Relaxed surfaces of Ti16C5N3 (R-3m)

Miller indices refer to the conventional cell with roughly a = 6.0 Å, c = 29.5 Å. A slab's termination, or an adsorbate's site, needn't be the most stable one. Unless it was free, the lattice is the bulk crystal's, which may come from another functional.

A (1 0 -1 13) slab (25 C, 15 N and 80 Ti atoms, net moment 21.4 μB), relaxed in r2SCAN with the first 72 atoms held:
120
Lattice="6.0335 0 0 -3.0168 24.7025 0 0 0 29.5711" pbc="T T F"
Ti 1.449 7.606 11.587
Ti 4.585 7.606 11.587
Ti 0 19.917 11.595
Ti 0 2.693 12.046
Ti 3.017 2.654 11.964
Ti -1.568 14.942 12.023
Ti 1.568 14.942 12.023
N 0 6.3 12.318
C -1.508 18.651 12.318
C 1.508 18.651 12.318
Ti 0 9.907 12.591
Ti -1.449 22.36 12.614
Ti 1.449 22.36 12.614
Ti 3.017 9.946 12.672
C 3.017 13.664 12.861
Ti 1.449 4.994 13.049
Ti 4.585 4.994 13.049
Ti 3.017 17.386 13.042
Ti 0 17.431 13.109
N 1.508 8.695 13.363
N 4.525 8.695 13.363
C 0 21.046 13.363
Ti 0 24.661 13.617
Ti 0 0.004 13.684
Ti 1.568 12.396 13.676
Ti 4.466 12.396 13.676
C 0 3.725 13.865
Ti 0 7.444 14.053
Ti 3.017 7.483 14.135
Ti -1.449 19.732 14.112
Ti 1.449 19.732 14.112
N 3.017 11.089 14.407
C -1.508 23.441 14.407
C 1.508 23.441 14.407
Ti 1.449 2.447 14.703
Ti 4.585 2.447 14.703
Ti 3.017 14.696 14.68
Ti 0 14.735 14.761
C 0 18.454 14.95
Ti 1.568 9.783 15.138
Ti 4.466 9.783 15.138
Ti 0 22.175 15.131
Ti 3.017 22.221 15.198
C 0 1.133 15.452
N -1.508 13.484 15.452
N 1.508 13.484 15.452
Ti 0 4.748 15.706
Ti 3.017 4.793 15.773
Ti -1.449 17.185 15.765
Ti 1.449 17.185 15.765
C 3.017 8.515 15.954
Ti 3.017 12.233 16.142
Ti 0 12.272 16.224
Ti -1.568 24.521 16.201
Ti 1.568 24.521 16.201
C 1.508 3.528 16.496
C 4.525 3.528 16.496
N 0 15.879 16.496
Ti 1.568 7.237 16.792
Ti 4.466 7.237 16.792
Ti 0 19.485 16.769
Ti 3.017 19.525 16.85
C 3.017 23.243 17.039
Ti 0 2.262 17.22
Ti -1.449 14.572 17.227
Ti 1.449 14.572 17.227
Ti 3.017 2.308 17.287
C 3.017 5.922 17.541
N -1.508 18.274 17.541
N 1.508 18.274 17.541
Ti -1.568 21.975 17.854
Ti 1.568 21.975 17.854
Ti 0 10.148 7.504
Ti 3.017 10.163 7.559
C 1.508 8.864 8.097
C 4.525 8.864 8.097
Ti -1.45 12.693 8.453
Ti 1.45 12.693 8.453
Ti 0 7.776 9.005
Ti 3.017 7.773 9.056
C 0 11.402 9.162
Ti 0 15.036 9.456
Ti 3.017 15.085 9.532
Ti 1.474 10.091 9.928
Ti 4.559 10.091 9.928
C -1.505 13.833 10.21
C 1.505 13.833 10.21
Ti -1.556 17.55 10.548
Ti 1.556 17.55 10.548
Ti 0 5.114 10.675
Ti 3.017 5.159 10.717
C 0 8.864 10.79
Ti 0 12.549 10.946
Ti 3.017 12.624 11.025
N 1.504 3.808 11.199
N 4.53 3.808 11.199
C 3.017 16.257 11.254
Ti 3.017 19.865 11.559
C 0 13.383 17.862
Ti 0 17.045 18.186
Ti 1.593 4.586 18.265
Ti 4.44 4.586 18.265
Ti 3.017 17.086 18.37
N 3.017 20.655 18.608
Ti 0 24.368 18.824
Ti 3.017 24.289 18.866
C 3.017 3.392 19.2
Ti -1.605 19.32 19.355
Ti 1.605 19.32 19.355
N -1.489 23.05 19.614
N 1.489 23.05 19.614
Ti 1.608 1.982 19.755
Ti 4.425 1.982 19.755
C 3.017 18.139 20.016
Ti 3.017 21.824 20.269
Ti 0 21.892 20.463
N 3.017 0.832 20.689
Ti -1.386 24.186 21.288
Ti 1.386 24.186 21.288
C 0 23.037 22.049

A (1 0 -1 13) slab (25 C, 15 N and 80 Ti atoms, net moment 19.3 μB), relaxed in r2SCAN with the first 53 atoms held:
120
Lattice="6.0335 0 0 -3.0168 24.7025 0 0 0 27.4821" pbc="T T F"
Ti 3.017 19.871 11.528
Ti 1.449 7.606 11.587
Ti 4.585 7.606 11.587
Ti 0 19.917 11.595
C 0 23.638 11.776
Ti 0 2.693 12.046
Ti 3.017 2.654 11.964
Ti -1.568 14.942 12.023
Ti 1.568 14.942 12.023
N 0 6.3 12.318
C -1.508 18.651 12.318
C 1.508 18.651 12.318
Ti 0 9.907 12.591
Ti -1.449 22.36 12.614
Ti 1.449 22.36 12.614
Ti 3.017 9.946 12.672
C 3.017 13.664 12.861
Ti 1.449 4.994 13.049
Ti 4.585 4.994 13.049
Ti 3.017 17.386 13.042
Ti 0 17.431 13.109
N 1.508 8.695 13.363
N 4.525 8.695 13.363
C 0 21.046 13.363
Ti 0 24.661 13.617
Ti 0 0.004 13.684
Ti 1.568 12.396 13.676
Ti 4.466 12.396 13.676
C 0 3.725 13.865
Ti 0 7.444 14.053
Ti 3.017 7.483 14.135
Ti -1.449 19.732 14.112
Ti 1.449 19.732 14.112
N 3.017 11.089 14.407
C -1.508 23.441 14.407
C 1.508 23.441 14.407
Ti 1.449 2.447 14.703
Ti 4.585 2.447 14.703
Ti 3.017 14.696 14.68
Ti 0 14.735 14.761
C 0 18.454 14.95
Ti 1.568 9.783 15.138
Ti 4.466 9.783 15.138
Ti 0 22.175 15.131
Ti 3.017 22.221 15.198
C 0 1.133 15.452
N -1.508 13.484 15.452
N 1.508 13.484 15.452
Ti 0 4.748 15.706
Ti 3.017 4.793 15.773
Ti -1.449 17.185 15.765
Ti 1.449 17.185 15.765
C 3.017 8.515 15.954
Ti 0 10.181 7.497
Ti 3.017 10.213 7.561
C 1.506 8.888 8.065
C 4.528 8.888 8.065
Ti -1.443 12.709 8.453
Ti 1.443 12.709 8.453
Ti 3.017 0.316 8.635
Ti 0 0.348 8.671
C 3.017 4.071 8.789
Ti 3.017 7.792 8.934
Ti 0 7.804 8.983
C 0 11.413 9.172
N -1.5 23.721 9.159
N 1.5 23.721 9.159
Ti 1.608 2.87 9.473
Ti 4.426 2.87 9.473
Ti 0 15.04 9.459
Ti 3.017 15.087 9.532
Ti 1.479 10.092 9.924
Ti 4.555 10.092 9.924
Ti 0 22.633 10.006
Ti 3.017 22.667 10.023
N 3.017 1.555 10.229
C -1.506 13.836 10.213
C 1.506 13.836 10.213
Ti 3.017 5.122 10.438
Ti -1.55 17.553 10.549
Ti 1.55 17.553 10.549
Ti 0 5.163 10.629
C 0 8.862 10.782
Ti 1.551 0.226 10.974
Ti 4.483 0.226 10.974
Ti 0 12.557 10.951
Ti 3.017 12.623 11.025
N 1.514 3.921 11.24
N 4.519 3.921 11.24
C 3.017 16.26 11.253
Ti 3.017 12.265 16.102
Ti -1.578 24.483 16.216
Ti 1.578 24.483 16.216
Ti 0 12.303 16.29
C 1.515 3.509 16.512
C 4.519 3.509 16.512
N 0 15.867 16.517
Ti 1.589 7.164 16.631
Ti 4.445 7.164 16.631
Ti 3.017 19.569 16.731
Ti 0 19.5 16.778
C 3.017 23.287 17.131
Ti 0 2.279 17.19
Ti 3.017 2.358 17.319
Ti -1.413 14.534 17.266
Ti 1.413 14.534 17.266
N -1.525 18.257 17.529
N 1.525 18.257 17.529
C 3.017 6.052 17.618
Ti -1.605 21.894 17.687
Ti 1.605 21.894 17.687
C 0 13.356 17.933
Ti 1.52 4.745 18.159
Ti 4.514 4.745 18.159
Ti 0 17.028 18.181
Ti 3.017 17.096 18.372
N 3.017 20.729 18.598
Ti -1.632 19.385 19.203
Ti 1.632 19.385 19.203
C 3.017 18.237 19.964

A (1 0 -1 10) slab (20 C, 12 N and 64 Ti atoms, net moment 15.4 μB), relaxed in r2SCAN with the first 48 atoms held:
96
Lattice="6.0335 0 0 0 20.0223 0 0 0 26.8869" pbc="T T F"
C 0 2.761 11.197
N 3.017 12.773 11.197
Ti 1.449 1.376 11.805
Ti 4.585 1.376 11.805
Ti 0 6.33 11.827
Ti 1.568 11.397 11.788
Ti 4.466 11.397 11.788
Ti 3.017 16.331 11.844
Ti 3.017 6.368 11.898
Ti 0 16.362 11.929
C 0 0.018 12.505
C 1.508 5.034 12.486
C 4.525 5.034 12.486
C 3.017 10.05 12.467
N 1.508 15.045 12.486
N 4.525 15.045 12.486
Ti 3.017 13.729 13.042
Ti 0 3.7 13.073
Ti 3.017 3.738 13.144
Ti 0 13.759 13.127
Ti 1.568 8.692 13.166
Ti 4.466 8.692 13.166
Ti 1.449 18.693 13.184
Ti 4.585 18.693 13.184
C 3.017 7.307 13.774
N 0 17.318 13.774
Ti 0 0.854 14.421
Ti 1.568 5.921 14.382
Ti 4.466 5.921 14.382
Ti 3.017 10.875 14.404
Ti 1.449 15.942 14.365
Ti 4.585 15.942 14.365
Ti 3.017 0.885 14.507
Ti 0 10.913 14.476
C 0 14.596 15.044
C 3.017 4.563 15.082
C 1.508 9.579 15.063
C 4.525 9.579 15.063
N 1.508 19.591 15.063
N 4.525 19.591 15.063
Ti 0 18.274 15.619
Ti 3.017 8.245 15.65
Ti 0 8.284 15.722
Ti 1.449 13.237 15.743
Ti 4.585 13.237 15.743
Ti 3.017 18.305 15.704
Ti 1.568 3.216 15.761
Ti 4.466 3.216 15.761
C 0 10.797 7.505
Ti 1.385 9.573 8.142
Ti 4.648 9.573 8.142
N 0 8.173 8.602
Ti 0 11.761 9.208
Ti 0 1.706 9.402
Ti 1.412 6.92 9.39
Ti 4.621 6.92 9.39
Ti 3.017 11.815 9.41
Ti 3.017 1.721 9.466
C 1.508 0.361 9.844
C 4.525 0.361 9.844
C 0 5.477 9.797
N 1.492 10.519 9.923
N 4.542 10.519 9.923
C 3.017 15.491 10.069
Ti 3.017 9.205 10.539
Ti 1.432 4.178 10.578
Ti 4.602 4.178 10.578
Ti 0 9.132 10.581
Ti 1.608 14.215 10.582
Ti 4.426 14.215 10.582
Ti 0 19.2 10.615
Ti 3.017 19.187 10.588
N 3.017 1.814 16.342
C 0 11.847 16.375
Ti 1.583 0.444 16.941
Ti 4.45 0.444 16.941
Ti 0 5.358 16.932
Ti 1.469 10.491 16.939
Ti 4.565 10.491 16.939
Ti 3.017 5.389 16.954
Ti 0 15.455 16.975
Ti 3.017 15.546 17.02
C 1.522 14.149 17.635
C 4.512 14.149 17.635
N 1.518 4.224 17.691
N 4.515 4.224 17.691
C 3.017 19.208 17.718
Ti 0 2.858 18.059
Ti 3.017 2.879 18.077
Ti 0 12.848 18.197
Ti 1.598 17.762 18.177
Ti 4.436 17.762 18.177
Ti 3.017 12.91 18.308
C 3.017 16.542 19.041
Ti 1.517 15.189 19.408
Ti 4.517 15.189 19.408
